Relaxed structures from a DFT study of the ligand transfer F* + Al(CH3)3 → CH3* + AlF(CH3)2, which hands CH3 to a top Hf atom (originally bonded to 5 F and 3 O) on fluorinated monoclinic HfO2(-111), with 18.3 F per nm²

They can include metastable forms and reference structures, such as a clean host or a free molecule. Learned potentials proposed many of the starting structures, and made any amorphous part.

A slab (AlC3F48H9Hf36O48), relaxed in r2SCAN+rVV10 with the first 48 atoms held:
145
Lattice="11.8704 0 0 -4.9449 11.0328 0 0 0 27.5" pbc="T T F"
F 9.338 1.95 6.002
F 3.736 5.632 6
F -1.868 9.308 6
F 6.496 1.331 6.55
F 0.893 5.012 6.549
F 7.156 8.689 6.55
F 2.478 2.904 6.79
F 8.741 6.584 6.793
F 3.136 10.257 6.793
F -0.059 2.375 6.91
F 6.208 6.051 6.912
F 0.603 9.726 6.913
F 7.902 3.656 7.112
F 2.297 7.333 7.113
F -3.308 11.009 7.113
F 10.588 0.273 7.436
F 4.982 3.952 7.436
F -0.624 7.63 7.437
O 4.238 0.622 7.831
Hf 9.644 2.478 7.787
O -1.368 4.301 7.831
Hf 4.039 6.155 7.787
O 4.898 7.978 7.832
Hf -1.566 9.832 7.786
Hf 6.326 0.195 8.047
Hf 0.721 3.875 8.045
Hf 6.986 7.552 8.046
Hf 3.796 2.488 8.232
Hf -1.809 6.166 8.234
Hf 4.457 9.844 8.233
F 8.348 0.873 8.5
F 2.743 4.551 8.499
F -2.862 8.229 8.502
Hf 0.484 0.349 8.714
Hf 6.749 4.027 8.713
Hf 1.143 7.705 8.713
F 1.806 2.053 8.871
O 5.873 2.157 8.941
F 8.072 5.729 8.873
O 0.267 5.835 8.941
F 2.467 9.407 8.875
O 6.533 9.512 8.942
O -0.677 2.062 9.205
O 5.588 5.74 9.205
O -0.017 9.419 9.206
O 8.494 3.226 9.455
O 2.889 6.904 9.455
O -2.716 10.583 9.456
O 3.81 2.909 10.172
O -1.794 6.594 10.171
O 4.472 10.268 10.174
O 6.604 0.203 10.484
O 0.997 3.878 10.476
O 7.26 7.559 10.478
O 0.211 0.252 10.815
O 6.476 3.926 10.814
O 0.87 7.606 10.815
Hf 5.505 1.972 11.091
Hf -0.102 5.651 11.089
Hf 6.164 9.327 11.091
O 4.212 0.42 11.272
Hf -0.293 2.311 11.29
O -1.395 4.096 11.256
Hf 5.971 5.988 11.296
O 4.871 7.774 11.273
Hf 0.369 9.665 11.299
O 9.632 1.684 11.535
Hf 8.53 3.47 11.508
O 4.024 5.36 11.53
Hf 2.923 7.146 11.514
O -1.579 9.041 11.535
Hf -2.68 10.826 11.516
Hf 8.344 0.128 11.723
Hf 2.737 3.809 11.717
Hf -2.868 7.489 11.715
O 1.753 1.854 11.994
O 8.022 5.53 11.981
O 2.421 9.202 11.99
O 7.25 1.902 12.338
O 1.637 5.578 12.328
O -3.966 9.262 12.331
O 4.437 2.87 12.64
O -1.177 6.539 12.64
O 5.092 10.216 12.648
O -0.269 2.565 13.35
O 5.995 6.214 13.351
O 0.396 9.897 13.353
O 2.658 0.061 13.604
O 8.948 3.753 13.592
O 3.309 7.393 13.609
F 0.168 0.062 13.939
O 2.368 3.62 13.857
F 6.457 3.716 13.944
O -3.243 7.298 13.852
F 0.828 7.394 13.941
O 3.019 10.96 13.86
Hf 1.495 1.758 14.091
Hf 7.756 5.441 14.08
Hf 2.147 9.099 14.091
F 5.488 1.208 14.303
F -0.113 4.892 14.316
F 6.154 8.551 14.298
Hf 4.454 3.28 14.578
Hf -1.164 6.958 14.579
Hf 5.108 10.622 14.585
Hf 7.511 1.872 14.77
Hf 1.913 5.57 14.775
Hf -3.7 9.244 14.783
O 9.61 1.469 14.902
Hf -1.419 3.285 14.988
O 4.004 5.141 14.981
Hf 4.854 6.967 15.041
O -1.607 8.825 14.971
Hf -0.752 10.647 15.035
F 3.248 1.838 15.383
F -2.363 5.506 15.382
F 3.91 9.17 15.38
F 0.32 2.14 15.686
F 6.603 5.786 15.688
F 0.988 9.46 15.693
F 8.368 3.346 15.902
F 2.713 7.057 15.914
F -2.89 10.744 15.904
F 5.802 2.844 16.005
F 0.169 6.536 16.016
F 6.477 10.169 15.99
F 7.342 0.714 16.244
F 1.744 4.418 16.258
F 8.031 8.074 16.255
F 4.525 0.164 16.806
F -1.03 3.936 16.797
F 5.189 7.512 16.811
H 10.993 0.94 17.724
H 9.238 1.254 17.675
C 10.159 1.426 18.242
H 8.095 4.208 18.519
Al -1.338 3.327 18.671
H 9.211 5.541 18.811
H 1.225 3.15 18.933
C 9.001 4.495 19.062
H 10.03 0.863 19.173
H 0.692 4.791 19.285
C 0.431 3.735 19.408
H 8.738 4.489 20.125
H 0.488 3.524 20.481

A slab (AlC3F48H9Hf36O48), relaxed in r2SCAN+rVV10 with the first 48 atoms held:
145
Lattice="11.8704 0 0 -4.9449 11.0328 0 0 0 27.5" pbc="T T F"
F 9.338 1.95 6.002
F 3.736 5.632 6
F -1.868 9.308 6
F 6.496 1.331 6.55
F 0.893 5.012 6.549
F 7.156 8.689 6.55
F 2.478 2.904 6.79
F 8.741 6.584 6.793
F 3.136 10.257 6.793
F -0.059 2.375 6.91
F 6.208 6.051 6.912
F 0.603 9.726 6.913
F 7.902 3.656 7.112
F 2.297 7.333 7.113
F -3.308 11.009 7.113
F 10.588 0.273 7.436
F 4.982 3.952 7.436
F -0.624 7.63 7.437
O 4.238 0.622 7.831
Hf 9.644 2.478 7.787
O -1.368 4.301 7.831
Hf 4.039 6.155 7.787
O 4.898 7.978 7.832
Hf -1.566 9.832 7.786
Hf 6.326 0.195 8.047
Hf 0.721 3.875 8.045
Hf 6.986 7.552 8.046
Hf 3.796 2.488 8.232
Hf -1.809 6.166 8.234
Hf 4.457 9.844 8.233
F 8.348 0.873 8.5
F 2.743 4.551 8.499
F -2.862 8.229 8.502
Hf 0.484 0.349 8.714
Hf 6.749 4.027 8.713
Hf 1.143 7.705 8.713
F 1.806 2.053 8.871
O 5.873 2.157 8.941
F 8.072 5.729 8.873
O 0.267 5.835 8.941
F 2.467 9.407 8.875
O 6.533 9.512 8.942
O -0.677 2.062 9.205
O 5.588 5.74 9.205
O -0.017 9.419 9.206
O 8.494 3.226 9.455
O 2.889 6.904 9.455
O -2.716 10.583 9.456
O 3.81 2.909 10.172
O -1.794 6.594 10.171
O 4.472 10.269 10.174
O 6.603 0.202 10.484
O 0.996 3.878 10.475
O 7.26 7.559 10.479
O 0.211 0.252 10.815
O 6.476 3.926 10.814
O 0.87 7.606 10.815
Hf 5.504 1.972 11.091
Hf -0.102 5.651 11.089
Hf 6.164 9.327 11.091
O 4.212 0.42 11.272
Hf -0.293 2.311 11.289
O -1.395 4.097 11.256
Hf 5.971 5.988 11.296
O 4.871 7.774 11.274
Hf 0.369 9.665 11.299
O 9.632 1.684 11.534
Hf 8.53 3.47 11.507
O 4.025 5.36 11.531
Hf 2.923 7.146 11.515
O -1.579 9.041 11.535
Hf -2.681 10.825 11.516
Hf 8.344 0.128 11.722
Hf 2.737 3.81 11.717
Hf -2.868 7.489 11.716
O 1.754 1.853 11.994
O 8.021 5.531 11.982
O 2.422 9.202 11.99
O 7.25 1.903 12.337
O 1.637 5.578 12.326
O -3.966 9.262 12.331
O 4.436 2.871 12.64
O -1.177 6.539 12.641
O 5.092 10.216 12.648
O -0.268 2.565 13.349
O 5.995 6.214 13.352
O 0.396 9.896 13.354
O 2.657 0.059 13.606
O 8.949 3.754 13.59
O 3.31 7.393 13.61
F 0.169 0.061 13.94
O 2.368 3.621 13.857
F 6.457 3.716 13.944
O -3.244 7.298 13.853
F 0.829 7.394 13.941
O 3.019 10.961 13.859
Hf 1.496 1.757 14.09
Hf 7.756 5.441 14.08
Hf 2.148 9.099 14.091
F 5.489 1.208 14.302
F -0.111 4.891 14.316
F 6.153 8.552 14.3
Hf 4.454 3.28 14.578
Hf -1.164 6.956 14.581
Hf 5.108 10.622 14.584
Hf 7.51 1.871 14.77
Hf 1.913 5.569 14.779
Hf -3.699 9.244 14.784
O 9.61 1.468 14.902
Hf -1.419 3.284 14.985
O 4.004 5.14 14.983
Hf 4.854 6.967 15.044
O -1.607 8.823 14.971
Hf -0.751 10.645 15.034
F 3.249 1.836 15.383
F -2.363 5.506 15.382
F 3.908 9.174 15.382
F 0.32 2.138 15.685
F 6.603 5.787 15.69
F 0.989 9.455 15.692
F 8.367 3.347 15.898
F 2.716 7.055 15.916
F -2.886 10.742 15.908
F 5.801 2.843 16.005
F 0.174 6.533 16.014
F 6.477 10.173 15.992
F 7.344 0.714 16.245
F 1.746 4.417 16.262
F 8.03 8.075 16.257
F 4.531 0.161 16.803
F -1.025 3.937 16.791
F 5.188 7.518 16.812
H 11.008 0.981 17.749
H 9.249 1.262 17.673
C 10.158 1.452 18.255
H 8.024 4.178 18.468
H 9.12 5.55 18.627
Al -1.387 3.365 18.67
H 1.171 3.292 18.977
C 8.928 4.527 18.975
H 10.025 0.884 19.183
H 0.567 4.903 19.348
C 0.347 3.835 19.451
H 8.675 4.615 20.036
H 0.399 3.609 20.521

A slab (AlC3F48H9Hf36O48), relaxed in r2SCAN+rVV10 with the first 48 atoms held:
145
Lattice="11.8704 0 0 -4.9449 11.0328 0 0 0 27.5" pbc="T T F"
F 9.338 1.95 6.002
F 3.736 5.632 6
F -1.868 9.308 6
F 6.496 1.331 6.55
F 0.893 5.012 6.549
F 7.156 8.689 6.55
F 2.478 2.904 6.79
F 8.741 6.584 6.793
F 3.136 10.257 6.793
F -0.059 2.375 6.91
F 6.208 6.051 6.912
F 0.603 9.726 6.913
F 7.902 3.656 7.112
F 2.297 7.333 7.113
F -3.308 11.009 7.113
F 10.588 0.273 7.436
F 4.982 3.952 7.436
F -0.624 7.63 7.437
O 4.238 0.622 7.831
Hf 9.644 2.478 7.787
O -1.368 4.301 7.831
Hf 4.039 6.155 7.787
O 4.898 7.978 7.832
Hf -1.566 9.832 7.786
Hf 6.326 0.195 8.047
Hf 0.721 3.875 8.045
Hf 6.986 7.552 8.046
Hf 3.796 2.488 8.232
Hf -1.809 6.166 8.234
Hf 4.457 9.844 8.233
F 8.348 0.873 8.5
F 2.743 4.551 8.499
F -2.862 8.229 8.502
Hf 0.484 0.349 8.714
Hf 6.749 4.027 8.713
Hf 1.143 7.705 8.713
F 1.806 2.053 8.871
O 5.873 2.157 8.941
F 8.072 5.729 8.873
O 0.267 5.835 8.941
F 2.467 9.407 8.875
O 6.533 9.512 8.942
O -0.677 2.062 9.205
O 5.588 5.74 9.205
O -0.017 9.419 9.206
O 8.494 3.226 9.455
O 2.889 6.904 9.455
O -2.716 10.583 9.456
O 3.809 2.913 10.171
O -1.794 6.592 10.176
O 4.472 10.269 10.171
O 6.6 0.199 10.475
O 0.996 3.88 10.478
O 7.264 7.557 10.484
O 0.212 0.251 10.815
O 6.476 3.93 10.813
O 0.871 7.607 10.816
Hf 5.504 1.97 11.086
Hf -0.102 5.652 11.093
Hf 6.164 9.327 11.091
O 4.21 0.419 11.266
Hf -0.293 2.311 11.29
O -1.393 4.097 11.269
Hf 5.974 5.989 11.298
O 4.872 7.775 11.269
Hf 0.368 9.666 11.297
O 9.633 1.683 11.531
Hf 8.527 3.466 11.507
O 4.028 5.362 11.537
Hf 2.925 7.148 11.515
O -1.58 9.039 11.537
Hf -2.68 10.826 11.515
Hf 8.341 0.133 11.716
Hf 2.738 3.809 11.716
Hf -2.865 7.486 11.726
O 1.751 1.854 11.994
O 8.03 5.525 11.99
O 2.422 9.209 11.989
O 7.244 1.902 12.32
O 1.642 5.58 12.329
O -3.965 9.257 12.337
O 4.435 2.862 12.638
O 5.089 10.222 12.638
O -1.173 6.544 12.654
O -0.276 2.548 13.354
O 6.01 6.23 13.353
O 0.396 9.907 13.352
O 2.664 0.063 13.599
O 8.93 3.712 13.593
O 3.314 7.405 13.606
F 0.171 0.055 13.937
O 2.37 3.615 13.852
F 6.448 3.721 13.937
O -3.237 7.293 13.872
F 0.833 7.411 13.932
O 3.024 10.982 13.863
Hf 1.496 1.754 14.094
Hf 7.759 5.431 14.085
Hf 2.152 9.112 14.086
F 5.501 1.211 14.316
F -0.09 4.88 14.302
F 6.145 8.578 14.307
Hf 4.452 3.279 14.573
Hf -1.148 6.964 14.594
Hf 5.101 10.636 14.575
Hf 7.514 1.889 14.798
Hf 1.925 5.571 14.77
Hf -3.701 9.252 14.772
O 9.613 1.476 14.977
Hf -1.413 3.294 14.982
O 4.018 5.146 14.959
Hf 4.86 6.976 15.041
O -1.611 8.829 14.979
Hf -0.752 10.65 15.034
F -2.319 5.459 15.332
F 3.254 1.833 15.381
F 3.906 9.186 15.38
F 0.326 2.141 15.689
F 6.61 5.792 15.691
F 0.995 9.468 15.69
F 8.342 3.392 15.905
F 2.741 7.052 15.912
F -2.906 10.76 15.891
F 5.8 2.852 16.007
F 0.233 6.51 15.99
F 6.429 10.231 16.011
F 1.778 4.404 16.246
F 7.367 0.736 16.278
F 7.961 8.123 16.255
F 4.511 0.153 16.81
F -1.039 3.881 16.813
F 5.19 7.515 16.813
H -1.588 6.891 17.641
H 8.667 6.156 17.755
C -2.233 6.241 18.251
H 8.298 3.08 18.658
Al -1.397 4.497 18.679
H 9.702 2.042 18.915
H 1.061 5.266 18.875
C 9.268 3.019 19.161
H 0.936 3.548 19.241
H -2.419 6.817 19.165
C 0.437 4.514 19.367
H 9.059 2.99 20.234
H 0.465 4.739 20.438

A slab (CF47H3Hf36O48), relaxed in r2SCAN+rVV10 with the first 48 atoms held:
135
Lattice="11.8704 0 0 -4.9449 11.0328 0 0 0 27.5" pbc="T T F"
F 9.338 1.95 6.002
F 3.736 5.632 6
F -1.868 9.308 6
F 6.496 1.331 6.55
F 0.893 5.012 6.549
F 7.156 8.689 6.55
F 2.478 2.904 6.79
F 8.741 6.584 6.793
F 3.136 10.257 6.793
F -0.059 2.375 6.91
F 6.208 6.051 6.912
F 0.603 9.726 6.913
F 7.902 3.656 7.112
F 2.297 7.333 7.113
F -3.308 11.009 7.113
F 10.588 0.273 7.436
F 4.982 3.952 7.436
F -0.624 7.63 7.437
O 4.238 0.622 7.831
Hf 9.644 2.478 7.787
O -1.368 4.301 7.831
Hf 4.039 6.155 7.787
O 4.898 7.978 7.832
Hf -1.566 9.832 7.786
Hf 6.326 0.195 8.047
Hf 0.721 3.875 8.045
Hf 6.986 7.552 8.046
Hf 3.796 2.488 8.232
Hf -1.809 6.166 8.234
Hf 4.457 9.844 8.233
F 8.348 0.873 8.5
F 2.743 4.551 8.499
F -2.862 8.229 8.502
Hf 0.484 0.349 8.714
Hf 6.749 4.027 8.713
Hf 1.143 7.705 8.713
F 1.806 2.053 8.871
O 5.873 2.157 8.941
F 8.072 5.729 8.873
O 0.267 5.835 8.941
F 2.467 9.407 8.875
O 6.533 9.512 8.942
O -0.677 2.062 9.205
O 5.588 5.74 9.205
O -0.017 9.419 9.206
O 8.494 3.226 9.455
O 2.889 6.904 9.455
O -2.716 10.583 9.456
O 3.812 2.915 10.169
O -1.794 6.591 10.173
O 4.472 10.268 10.172
O 6.602 0.202 10.479
O 0.995 3.881 10.479
O 7.262 7.559 10.481
O 0.212 0.249 10.818
O 6.476 3.929 10.817
O 0.872 7.606 10.816
Hf 5.502 1.972 11.088
Hf -0.102 5.649 11.089
Hf 6.165 9.328 11.091
O 4.212 0.417 11.268
Hf -0.292 2.311 11.302
O -1.395 4.097 11.274
Hf 5.974 5.99 11.298
O 4.87 7.776 11.268
Hf 0.368 9.666 11.298
O 9.629 1.685 11.537
Hf 8.529 3.472 11.516
O 4.026 5.362 11.538
Hf 2.925 7.149 11.511
O -1.578 9.036 11.538
Hf -2.679 10.824 11.514
Hf 8.344 0.13 11.715
Hf 2.738 3.807 11.712
Hf -2.867 7.483 11.72
O 1.772 1.849 11.98
O 8.026 5.533 11.988
O 2.421 9.206 11.989
O 7.239 1.901 12.334
O 1.637 5.582 12.336
O -3.966 9.254 12.339
O 4.426 2.858 12.635
O -1.171 6.536 12.642
O 5.094 10.22 12.641
O -0.249 2.545 13.346
O 6.006 6.243 13.352
O 0.397 9.908 13.354
O 2.646 0.042 13.608
O 8.881 3.721 13.607
O 3.302 7.397 13.607
O 2.368 3.626 13.855
F 6.413 3.739 13.932
O -3.233 7.292 13.869
F 0.827 7.408 13.947
O 3.025 10.977 13.854
F 0.171 0.051 13.952
Hf 1.487 1.763 14.08
Hf 7.749 5.433 14.089
Hf 2.15 9.117 14.087
F 5.493 1.22 14.314
F -0.098 4.887 14.344
F 6.161 8.58 14.327
Hf 4.435 3.288 14.573
Hf -1.16 6.966 14.577
Hf 5.1 10.656 14.577
Hf 7.518 1.917 14.735
Hf 1.932 5.592 14.735
Hf -3.685 9.262 14.758
O 9.604 1.495 14.95
O 4.012 5.165 14.95
Hf 4.858 6.991 15.038
O -1.599 8.835 14.968
Hf -0.751 10.663 15.037
Hf -1.425 3.319 15.064
F 3.249 1.825 15.376
F -2.334 5.483 15.376
F 3.916 9.184 15.372
F 0.359 2.169 15.694
F 6.604 5.816 15.696
F 1.001 9.491 15.693
F 8.27 3.415 15.892
F 2.705 7.076 15.902
F -2.9 10.744 15.912
F 5.752 2.875 16.015
F 0.15 6.556 16.03
F 6.41 10.242 16.028
F 7.364 0.777 16.239
F 1.796 4.466 16.254
F 8.014 8.125 16.259
F 4.502 0.147 16.825
F 5.156 7.497 16.831
C -1.183 3.681 17.211
H -0.181 4.026 17.476
H -1.924 4.354 17.647
H 10.563 2.702 17.695
